Relaxed crystal structures

Bi3SbTe6 (P-3m1), relaxed in r2SCAN+rVV10:
{"group": "P-3m1", "cell": {"a": 4.355, "c": 20.396}, "sites": [["Bi", "1a", 0, 0, 0], ["Bi", "2d", "1/3", "2/3", 0.2052], ["Sb", "1b", 0, 0, 0.5], ["Te", "2c", 0, 0, 0.2894], ["Te", "2d", "1/3", "2/3", 0.5867], ["Te", "2d", "1/3", "2/3", 0.9077]]}

Bi3SbTe6 (P21/m), relaxed in r2SCAN+rVV10:
{"group": "P2_1/m", "cell": {"a": 13.006, "b": 4.323, "c": 12.328, "beta": 89.71}, "sites": [["Bi", "2e", 0.5122, 0.25, 0.169], ["Sb", "2e", 0.6422, 0.75, 0.4515], ["Te", "2e", 0.6285, 0.75, 0.0508], ["Te", "2e", 0.7099, 0.25, 0.3018], ["Te", "2e", 0.442, 0.75, 0.3657], ["Bi", "2e", 0.0201, 0.25, 0.3346], ["Bi", "2e", 0.1466, 0.75, 0.0422], ["Te", "2e", 0.1321, 0.75, 0.4538], ["Te", "2e", 0.2179, 0.25, 0.199], ["Te", "2e", 0.9417, 0.75, 0.14]]}

Bi3SbTe6 (Pm), relaxed in r2SCAN+rVV10:
{"group": "Pm", "cell": {"a": 7.564, "b": 4.367, "c": 10.752, "beta": 103.48}, "sites": [["Te", "1a", 0.002, 0, 0.999], ["Te", "1b", 0.497, 0.5, 0.0023], ["Sb", "1a", 0.4009, 0, 0.1955], ["Bi", "1b", 0.8944, 0.5, 0.1891], ["Te", "1a", 0.7763, 0, 0.3546], ["Te", "1b", 0.2908, 0.5, 0.3525], ["Bi", "1a", 0.6037, 0, 0.8092], ["Bi", "1b", 0.0998, 0.5, 0.7997], ["Te", "1a", 0.2144, 0, 0.6369], ["Te", "1b", 0.7119, 0.5, 0.641]]}

Bi3SbTe6 (C2/m), relaxed in r2SCAN+rVV10:
{"group": "C2/m", "cell": {"a": 15.132, "b": 8.734, "c": 10.761, "beta": 103.6}, "sites": [["Sb", "4i", 0.9499, 0, 0.2018], ["Bi", "4i", 0.4486, 0, 0.1854], ["Bi", "8j", 0.1987, 0.2518, 0.1945], ["Te", "4i", 0.2484, 0, 0.9978], ["Te", "4g", 0, 0.2463, 0], ["Te", "4i", 0.1394, 0, 0.358], ["Te", "4i", 0.6423, 0, 0.3592], ["Te", "8j", 0.3951, 0.2543, 0.356]]}

Bi3SbTe6 (R-3m), relaxed in r2SCAN+rVV10:
{"group": "R-3m", "cell": {"a": 4.367, "c": 125.129}, "sites": [["Te", "3a", 0, 0, 0], ["Sb", "6c", 0, 0, 0.3488], ["Te", "6c", 0, 0, 0.6955], ["Te", "6c", 0, 0, 0.0522], ["Bi", "6c", 0, 0, 0.3994], ["Te", "6c", 0, 0, 0.7491], ["Bi", "6c", 0, 0, 0.0989], ["Te", "6c", 0, 0, 0.446], ["Te", "6c", 0, 0, 0.8031], ["Bi", "6c", 0, 0, 0.1503], ["Te", "3b", 0, 0, 0.5]]}

Bi3SbTe6 (C2/m), relaxed in HSE06+D3:
{"group": "C2/m", "cell": {"a": 14.872, "b": 8.581, "c": 10.313, "beta": 103.96}, "sites": [["Sb", "4i", 0.9511, 0, 0.2064], ["Bi", "4i", 0.4493, 0, 0.1904], ["Bi", "8j", 0.1996, 0.2514, 0.2], ["Te", "4i", 0.2475, 0, 0.9974], ["Te", "4g", 0, 0.2439, 0], ["Te", "4i", 0.1416, 0, 0.3702], ["Te", "4i", 0.6443, 0, 0.372], ["Te", "8j", 0.397, 0.2533, 0.3672]]}

Bi3SbTe6 (C2/m), relaxed in r2SCAN+rVV10:
{"group": "C2/m", "cell": {"a": 15.133, "b": 8.733, "c": 11.608, "beta": 115.71}, "sites": [["Bi", "4i", 0.1437, 0, 0.1848], ["Bi", "8j", 0.1015, 0.248, 0.8055], ["Sb", "4i", 0.3486, 0, 0.7974], ["Te", "4g", 0, 0.254, 0], ["Te", "4i", 0.0367, 0, 0.3578], ["Te", "4i", 0.2504, 0, 0.997], ["Te", "4i", 0.4598, 0, 0.6404], ["Te", "8j", 0.217, 0.2456, 0.6439]]}
